Relaxed structures from a DFT study of interstitial N at the 30° Shockley partial in Ge (Fd-3m)

They can include metastable forms and reference structures, such as a clean host or a free molecule. Learned potentials proposed many of the starting structures, and made any amorphous part.

The defect in the dipole's cell (Ge576N, net moment 1 μB), relaxed in r2SCAN:
577
Lattice="21.4749 -19.7064 0.976 20.3655 19.7064 -0.8394 0 0 16.0607" pbc="T T T"
Ge 12.513 9.453 -0.368
Ge 28.774 10.247 -0.274
Ge 14.834 10.324 -0.27
Ge 14.84 12.831 -0.286
Ge 17.224 6.154 -0.178
Ge 26.497 6.958 -0.185
Ge 19.525 9.422 -0.158
Ge 26.474 9.408 -0.195
Ge 21.944 2.86 -0.059
Ge 17.278 3.694 -0.104
Ge 24.247 3.683 -0.083
Ge 24.19 6.137 -0.137
Ge 19.547 6.964 -0.142
Ge 21.847 10.235 -0.148
Ge 21.855 12.694 -0.116
Ge 17.216 13.542 -0.138
Ge 24.172 13.513 -0.139
Ge 24.212 15.97 -0.07
Ge 17.33 15.996 -0.009
Ge 19.659 16.82 0.001
Ge 15.201 0.408 0.068
Ge 22.044 0.404 0.057
Ge 26.883 -2.868 0.246
Ge 12.938 -0.429 0.152
Ge 12.969 -2.901 0.287
Ge 31.69 -3.576 0.435
Ge 10.748 -6.305 0.466
Ge 31.664 -6.072 0.502
Ge 10.742 -3.898 0.463
Ge 8.412 -7.027 0.59
Ge 6.148 -2.897 0.707
Ge 6.212 -0.41 0.884
Ge 34.05 -2.783 0.958
Ge 3.958 0.429 0.987
Ge 41.332 -0.416 1.141
Ge 39.062 0.446 1.224
Ge 4.24 2.888 1.21
Ge 6.609 3.689 1.283
Ge 34.283 -0.352 1.446
Ge 6.653 6.157 1.365
Ge 34.566 3.801 1.553
Ge 34.584 6.231 1.574
Ge 9.001 6.946 1.571
Ge 11.348 10.282 1.619
Ge 11.438 2.815 1.748
Ge 32.262 3.018 1.747
Ge 13.712 6.149 1.728
Ge 29.96 7.006 1.685
Ge 29.944 9.445 1.705
Ge 9.607 -0.655 1.797
Ge 13.757 3.68 1.821
Ge 27.669 6.15 1.811
Ge 16.034 6.991 1.797
Ge 16.015 9.467 1.758
Ge 18.356 10.247 1.842
Ge 25.317 10.225 1.822
Ge 25.317 12.675 1.848
Ge 18.459 2.864 1.926
Ge 25.42 2.864 1.926
Ge 20.771 3.683 1.936
Ge 27.714 3.696 1.866
Ge 20.714 6.139 1.875
Ge 23.028 6.954 1.87
Ge 23.004 9.409 1.856
Ge 18.37 12.708 1.874
Ge 20.702 13.52 1.9
Ge 30.105 -0.383 2.027
Ge 25.552 0.408 2.013
Ge 20.779 15.977 1.994
Ge 23.096 16.807 1.97
Ge 16.287 -0.418 2.129
Ge 23.252 -0.416 2.054
Ge 11.754 0.386 2.131
Ge 18.586 0.41 2.084
Ge 18.787 -16.793 2.227
Ge 21.107 -15.974 2.191
Ge 21.063 -3.688 2.202
Ge 16.417 -2.875 2.221
Ge 23.375 -2.871 2.201
Ge 21.148 -13.517 2.259
Ge 16.531 -12.678 2.326
Ge 23.473 -12.702 2.268
Ge 16.526 -10.231 2.344
Ge 23.484 -10.242 2.295
Ge 18.837 -9.415 2.299
Ge 25.812 -9.429 2.337
Ge 18.81 -6.961 2.281
Ge 25.797 -6.965 2.311
Ge 21.122 -6.144 2.264
Ge 14.127 -3.712 2.292
Ge 28.086 -3.675 2.295
Ge 14.171 -6.166 2.351
Ge 28.125 -6.141 2.385
Ge 9.586 -3.012 2.438
Ge 30.41 -2.814 2.366
Ge 32.246 0.668 2.396
Ge 30.495 -10.273 2.496
Ge 11.896 -9.463 2.469
Ge 11.882 -7.024 2.487
Ge 32.844 -6.937 2.545
Ge 7.259 -6.222 2.618
Ge 7.282 -3.782 2.661
Ge 35.192 -6.143 2.753
Ge 7.586 0.373 2.808
Ge 35.255 -3.682 2.893
Ge 37.625 -2.881 2.965
Ge 2.852 -0.427 2.993
Ge 0.575 0.422 3.065
Ge 37.909 -0.424 3.201
Ge 7.806 2.822 3.272
Ge 35.654 0.414 3.353
Ge 35.707 2.899 3.495
Ge 10.178 6.082 3.614
Ge 33.427 7.022 3.599
Ge 10.176 3.585 3.681
Ge 31.1 3.893 3.72
Ge 31.091 6.297 3.712
Ge 12.512 6.942 3.71
Ge 12.515 9.426 3.655
Ge 28.791 10.231 3.745
Ge 17.215 6.15 3.825
Ge 26.508 6.964 3.828
Ge 26.48 9.415 3.82
Ge 14.853 10.241 3.774
Ge 14.878 12.709 3.792
Ge 14.95 2.857 3.873
Ge 28.872 2.892 3.875
Ge 17.271 3.688 3.906
Ge 24.254 3.683 3.93
Ge 24.201 6.139 3.876
Ge 19.54 6.959 3.871
Ge 19.524 9.419 3.852
Ge 21.846 10.234 3.865
Ge 21.86 12.693 3.896
Ge 17.216 13.521 3.89
Ge 24.181 13.511 3.873
Ge 24.239 15.97 3.945
Ge 28.906 0.422 4.003
Ge 21.95 2.864 3.954
Ge 17.282 15.982 3.991
Ge 19.62 16.809 4.009
Ge 19.793 -0.41 4.082
Ge 26.64 -0.412 4.074
Ge 15.075 0.404 4.116
Ge 22.092 0.41 4.059
Ge 22.234 -16.812 4.19
Ge 24.572 -15.985 4.205
Ge 17.587 -3.693 4.228
Ge 24.554 -3.695 4.23
Ge 19.886 -2.866 4.194
Ge 12.769 -0.455 4.23
Ge 17.643 -15.968 4.256
Ge 17.676 -13.514 4.313
Ge 24.626 -13.524 4.279
Ge 19.992 -12.698 4.277
Ge 26.964 -12.714 4.339
Ge 19.994 -10.24 4.302
Ge 22.313 -9.424 4.299
Ge 15.343 -6.97 4.348
Ge 22.288 -6.966 4.28
Ge 24.609 -6.153 4.301
Ge 17.646 -6.147 4.289
Ge 12.972 -2.903 4.31
Ge 26.87 -2.862 4.261
Ge 26.986 -10.244 4.358
Ge 15.366 -9.419 4.362
Ge 29.33 -6.946 4.419
Ge 31.683 -3.597 4.445
Ge 13.066 -10.257 4.451
Ge 29.325 -9.43 4.474
Ge 10.702 -6.178 4.493
Ge 31.669 -6.091 4.512
Ge 10.686 -3.714 4.497
Ge 8.409 -7.027 4.609
Ge 6.196 -2.93 4.717
Ge 6.412 -0.462 4.832
Ge 34.07 -2.839 4.86
Ge 4.114 0.405 4.954
Ge 32.313 0.644 4.956
Ge 41.242 -0.425 5.188
Ge 4.263 2.875 5.215
Ge 34.447 -0.419 5.313
Ge 38.957 0.417 5.272
Ge 6.622 3.676 5.279
Ge 6.659 6.147 5.37
Ge 34.589 3.777 5.521
Ge 32.291 2.993 5.628
Ge 34.593 6.213 5.576
Ge 9.003 6.936 5.58
Ge 11.343 10.267 5.633
Ge 11.405 2.79 5.778
Ge 13.738 3.651 5.843
Ge 13.702 6.122 5.75
Ge 27.662 6.155 5.836
Ge 16.037 6.94 5.823
Ge 29.955 7.011 5.762
Ge 16.034 9.399 5.785
Ge 29.944 9.449 5.753
Ge 25.314 10.22 5.839
Ge 30.26 -0.364 5.933
Ge 18.46 2.873 5.939
Ge 25.412 2.868 5.95
Ge 20.774 3.685 5.949
Ge 27.705 3.702 5.878
Ge 20.714 6.141 5.888
Ge 23.028 6.954 5.881
Ge 23.001 9.408 5.871
Ge 18.36 10.229 5.859
Ge 18.383 12.691 5.889
Ge 25.309 12.669 5.87
Ge 20.71 13.514 5.913
Ge 20.768 15.973 5.994
Ge 23.094 16.805 5.971
Ge 16.325 -0.418 6.095
Ge 23.222 -0.416 6.102
Ge 18.612 0.417 6.066
Ge 25.514 0.413 6.079
Ge 18.762 -16.815 6.242
Ge 21.086 -15.983 6.211
Ge 21.048 -3.691 6.213
Ge 16.424 -2.874 6.23
Ge 23.353 -2.872 6.207
Ge 21.136 -13.525 6.277
Ge 16.532 -12.682 6.335
Ge 23.462 -12.703 6.286
Ge 23.478 -10.242 6.31
Ge 18.835 -9.418 6.314
Ge 18.805 -6.964 6.299
Ge 25.796 -6.963 6.324
Ge 21.115 -6.147 6.28
Ge 14.134 -3.713 6.315
Ge 28.087 -3.666 6.303
Ge 11.576 0.355 6.255
Ge 16.525 -10.233 6.359
Ge 25.808 -9.429 6.353
Ge 14.177 -6.167 6.361
Ge 28.127 -6.137 6.393
Ge 30.422 -2.805 6.366
Ge 30.491 -10.284 6.509
Ge 11.897 -9.466 6.464
Ge 11.886 -7.029 6.455
Ge 32.833 -6.954 6.56
Ge 7.25 -6.23 6.641
Ge 9.555 -3.004 6.589
Ge 7.262 -3.793 6.713
Ge 35.182 -6.17 6.764
Ge 35.231 -3.701 6.836
Ge 2.908 -0.427 6.945
Ge 7.399 0.409 6.933
Ge 37.589 -2.889 6.977
Ge 0.622 0.413 7.026
Ge 9.535 -0.651 7.263
Ge 37.746 -0.421 7.255
Ge 7.769 2.842 7.306
Ge 35.444 0.432 7.423
Ge 35.659 2.901 7.512
Ge 10.166 6.079 7.633
Ge 33.437 6.998 7.611
Ge 10.157 3.587 7.703
Ge 31.163 3.683 7.725
Ge 31.143 6.149 7.721
Ge 12.504 6.932 7.726
Ge 12.511 9.412 7.667
Ge 26.495 6.958 7.848
Ge 26.473 9.408 7.838
Ge 14.858 10.203 7.775
Ge 28.773 10.246 7.765
Ge 14.891 12.658 7.774
Ge 14.965 2.857 7.889
Ge 28.868 2.888 7.883
Ge 17.279 3.692 7.93
Ge 24.188 6.139 7.895
Ge 17.224 6.151 7.858
Ge 19.547 6.962 7.891
Ge 19.525 9.42 7.875
Ge 21.847 10.234 7.884
Ge 21.855 12.692 7.916
Ge 17.218 13.507 7.895
Ge 24.171 13.511 7.892
Ge 29.076 0.442 7.965
Ge 21.942 2.862 7.973
Ge 24.245 3.685 7.95
Ge 17.277 15.969 7.992
Ge 24.212 15.968 7.962
Ge 19.621 16.804 8.015
Ge 19.743 -0.412 8.11
Ge 26.762 -0.412 8.057
Ge 15.201 0.408 8.1
Ge 22.042 0.406 8.087
Ge 22.239 -16.82 8.194
Ge 24.577 -15.993 8.207
Ge 17.582 -3.693 8.248
Ge 24.527 -3.695 8.228
Ge 19.883 -2.869 8.214
Ge 26.834 -2.869 8.247
Ge 12.938 -0.429 8.183
Ge 17.616 -15.989 8.271
Ge 17.661 -13.529 8.329
Ge 24.625 -13.532 8.286
Ge 19.978 -12.707 8.293
Ge 26.965 -12.729 8.347
Ge 19.988 -10.248 8.317
Ge 22.307 -9.43 8.314
Ge 22.284 -6.971 8.292
Ge 24.603 -6.155 8.311
Ge 17.636 -6.149 8.307
Ge 12.972 -2.9 8.32
Ge 26.98 -10.258 8.37
Ge 15.359 -9.43 8.378
Ge 15.331 -6.979 8.366
Ge 29.312 -6.96 8.43
Ge 13.052 -10.257 8.467
Ge 29.316 -9.443 8.485
Ge 10.748 -6.305 8.501
Ge 31.646 -6.103 8.52
Ge 10.745 -3.898 8.497
Ge 31.646 -3.608 8.451
Ge 8.412 -7.029 8.625
Ge 6.148 -2.898 8.739
Ge 34.038 -2.863 8.807
Ge 6.21 -0.413 8.915
Ge 3.954 0.424 9.016
Ge 41.297 -0.43 9.157
Ge 39.01 0.408 9.222
Ge 4.237 2.882 9.24
Ge 6.605 3.682 9.313
Ge 6.645 6.147 9.395
Ge 34.293 -0.453 9.451
Ge 34.569 3.731 9.575
Ge 34.588 6.178 9.6
Ge 8.994 6.931 9.599
Ge 11.335 10.253 9.643
Ge 29.964 6.994 9.725
Ge 29.946 9.437 9.741
Ge 9.606 -0.655 9.829
Ge 11.437 2.812 9.78
Ge 32.267 2.944 9.778
Ge 13.712 6.142 9.766
Ge 27.668 6.149 9.844
Ge 16.038 6.971 9.849
Ge 16.024 9.438 9.823
Ge 13.756 3.675 9.856
Ge 27.714 3.695 9.901
Ge 20.713 6.139 9.909
Ge 23.027 6.955 9.903
Ge 23.003 9.409 9.889
Ge 18.357 10.243 9.879
Ge 25.315 10.224 9.855
Ge 18.373 12.705 9.913
Ge 25.316 12.675 9.88
Ge 20.702 13.519 9.933
Ge 25.55 0.407 10.046
Ge 18.458 2.867 9.963
Ge 25.419 2.863 9.958
Ge 20.771 3.683 9.969
Ge 20.758 15.978 10.013
Ge 23.081 16.806 9.993
Ge 23.25 -0.419 10.084
Ge 30.096 -0.404 10.062
Ge 18.586 0.411 10.117
Ge 18.765 -16.825 10.247
Ge 21.087 -15.992 10.217
Ge 21.06 -3.691 10.232
Ge 23.371 -2.874 10.231
Ge 16.287 -0.418 10.161
Ge 11.754 0.385 10.164
Ge 21.134 -13.534 10.287
Ge 23.46 -12.717 10.297
Ge 23.469 -10.257 10.323
Ge 18.832 -9.424 10.328
Ge 18.807 -6.968 10.311
Ge 25.77 -6.986 10.335
Ge 21.119 -6.148 10.294
Ge 14.129 -3.712 10.325
Ge 27.989 -3.707 10.28
Ge 16.42 -2.875 10.254
Ge 30.275 -2.857 10.323
Ge 16.523 -12.695 10.353
Ge 16.521 -10.244 10.373
Ge 25.795 -9.448 10.364
Ge 14.171 -6.167 10.383
Ge 28.09 -6.169 10.402
Ge 32.275 0.578 10.445
Ge 30.481 -10.293 10.523
Ge 11.897 -9.467 10.502
Ge 11.882 -7.027 10.52
Ge 9.586 -3.011 10.47
Ge 32.819 -6.974 10.559
Ge 7.257 -6.22 10.65
Ge 35.191 -6.254 10.735
Ge 7.282 -3.781 10.692
Ge 35.263 -3.817 10.721
Ge 7.586 0.374 10.838
Ge 37.6 -2.908 10.987
Ge 2.838 -0.427 11.017
Ge 0.554 0.414 11.082
Ge 37.907 -0.449 11.231
Ge 7.806 2.823 11.303
Ge 35.636 0.308 11.42
Ge 35.697 2.825 11.532
Ge 10.178 6.085 11.646
Ge 33.433 6.999 11.62
Ge 10.176 3.587 11.713
Ge 31.102 6.259 11.743
Ge 12.511 6.948 11.744
Ge 12.511 9.435 11.689
Ge 31.12 3.844 11.753
Ge 28.79 10.231 11.774
Ge 14.842 10.269 11.819
Ge 14.859 12.752 11.831
Ge 14.951 2.858 11.908
Ge 28.876 2.881 11.906
Ge 17.271 3.687 11.947
Ge 17.216 6.15 11.875
Ge 24.201 6.137 11.908
Ge 19.541 6.961 11.907
Ge 26.508 6.963 11.86
Ge 19.524 9.421 11.89
Ge 26.48 9.414 11.851
Ge 21.846 10.237 11.899
Ge 21.86 12.696 11.929
Ge 17.211 13.531 11.924
Ge 24.18 13.514 11.904
Ge 28.907 0.412 12.035
Ge 21.951 2.862 11.986
Ge 24.255 3.681 11.963
Ge 17.271 15.993 12.027
Ge 24.23 15.973 11.97
Ge 19.612 16.816 12.034
Ge 19.794 -0.413 12.114
Ge 26.64 -0.422 12.104
Ge 15.075 0.405 12.149
Ge 22.093 0.407 12.09
Ge 22.223 -16.821 12.214
Ge 24.561 -15.995 12.232
Ge 19.892 -2.869 12.23
Ge 33.662 -2.798 12.189
Ge 17.624 -15.995 12.279
Ge 17.665 -13.534 12.339
Ge 24.613 -13.537 12.308
Ge 19.982 -12.71 12.306
Ge 19.987 -10.25 12.332
Ge 22.307 -9.432 12.329
Ge 22.283 -6.973 12.311
Ge 17.647 -6.151 12.319
Ge 24.604 -6.16 12.333
Ge 17.591 -3.696 12.261
Ge 24.548 -3.701 12.264
Ge 12.972 -2.903 12.341
Ge 26.863 -2.873 12.292
Ge 12.769 -0.454 12.263
Ge 26.95 -12.733 12.368
Ge 26.962 -10.27 12.387
Ge 15.365 -9.426 12.39
Ge 15.343 -6.976 12.378
Ge 29.272 -7.002 12.438
Ge 31.422 -3.71 12.361
Ge 13.068 -10.274 12.476
Ge 29.295 -9.469 12.5
Ge 10.701 -6.177 12.523
Ge 31.594 -6.169 12.516
Ge 10.686 -3.713 12.527
Ge 8.409 -7.027 12.639
Ge 6.19 -2.926 12.744
Ge 6.408 -0.459 12.86
Ge 4.108 0.408 12.979
Ge 32.359 0.552 13.015
Ge 41.243 -0.42 13.222
Ge 4.262 2.878 13.243
Ge 38.965 0.433 13.295
Ge 6.623 3.681 13.309
Ge 6.662 6.153 13.4
Ge 34.591 3.757 13.548
Ge 34.547 -0.381 13.567
Ge 34.594 6.2 13.604
Ge 9.008 6.951 13.61
Ge 32.307 2.933 13.666
Ge 11.349 10.311 13.657
N 34.395 -2.244 13.794
Ge 11.406 2.795 13.81
Ge 13.701 6.133 13.784
Ge 29.958 7.005 13.781
Ge 16.021 9.439 13.831
Ge 29.945 9.444 13.776
Ge 13.738 3.659 13.875
Ge 27.709 3.697 13.908
Ge 20.716 6.14 13.92
Ge 27.664 6.151 13.865
Ge 16.03 6.968 13.863
Ge 23.03 6.954 13.912
Ge 23.002 9.408 13.901
Ge 18.357 10.241 13.892
Ge 25.314 10.222 13.869
Ge 18.379 12.704 13.923
Ge 25.31 12.671 13.9
Ge 20.708 13.521 13.945
Ge 30.262 -0.382 13.96
Ge 18.463 2.868 13.973
Ge 25.416 2.863 13.98
Ge 20.775 3.683 13.98
Ge 20.767 15.981 14.021
Ge 23.093 16.81 13.998
Ge 16.326 -0.42 14.126
Ge 23.225 -0.42 14.133
Ge 18.614 0.412 14.098
Ge 25.517 0.406 14.109
Ge 21.089 -15.979 14.239
Ge 18.765 -16.802 14.267
Ge 21.137 -13.521 14.307
Ge 23.462 -12.702 14.316
Ge 23.477 -10.242 14.342
Ge 18.835 -9.42 14.345
Ge 18.807 -6.966 14.33
Ge 21.118 -6.149 14.313
Ge 14.135 -3.715 14.345
Ge 21.059 -3.692 14.251
Ge 28.094 -3.673 14.339
Ge 16.425 -2.876 14.26
Ge 23.369 -2.875 14.251
Ge 11.576 0.359 14.286
Ge 16.532 -12.688 14.363
Ge 16.525 -10.238 14.388
Ge 25.807 -9.43 14.384
Ge 25.794 -6.965 14.357
Ge 14.177 -6.169 14.39
Ge 28.126 -6.144 14.426
Ge 30.43 -2.816 14.396
Ge 30.496 -10.265 14.538
Ge 11.898 -9.469 14.486
Ge 11.887 -7.032 14.481
Ge 32.825 -6.894 14.575
Ge 9.552 -3.001 14.617
Ge 7.25 -6.226 14.669
Ge 35.13 -5.935 14.716
Ge 7.258 -3.789 14.739
Ge 35.285 -3.377 14.997
Ge 2.913 -0.423 14.975
Ge 7.399 0.414 14.962
Ge 37.682 -2.823 15.056
Ge 0.631 0.423 15.056
Ge 9.534 -0.649 15.291
Ge 37.817 -0.365 15.325
Ge 7.771 2.849 15.337
Ge 35.542 0.554 15.574
Ge 35.687 2.994 15.574
Ge 33.435 7.008 15.633
Ge 10.159 3.599 15.733
Ge 31.165 3.691 15.739
Ge 10.172 6.096 15.663
Ge 31.143 6.155 15.742
Ge 12.508 6.961 15.755
Ge 14.966 2.857 15.918
Ge 28.875 2.885 15.912
Ge 29.079 0.437 15.988
Ge 19.745 -0.416 16.14
Ge 26.768 -0.414 16.087
Ge 22.244 -16.811 16.224
Ge 24.582 -15.986 16.237
Ge 19.885 -2.871 16.246
Ge 17.649 -15.953 16.307
Ge 24.631 -13.525 16.316
Ge 19.992 -12.69 16.325
Ge 19.997 -10.235 16.349
Ge 22.316 -9.42 16.347
Ge 22.294 -6.962 16.327
Ge 17.637 -6.149 16.336
Ge 24.616 -6.148 16.349
Ge 17.583 -3.693 16.278
Ge 24.561 -3.689 16.276
Ge 17.677 -13.502 16.361
Ge 26.972 -12.72 16.378
Ge 26.989 -10.247 16.402
Ge 15.36 -9.43 16.406
Ge 15.332 -6.979 16.395
Ge 13.051 -10.251 16.491
Ge 29.326 -9.425 16.519
Ge 29.328 -6.94 16.467
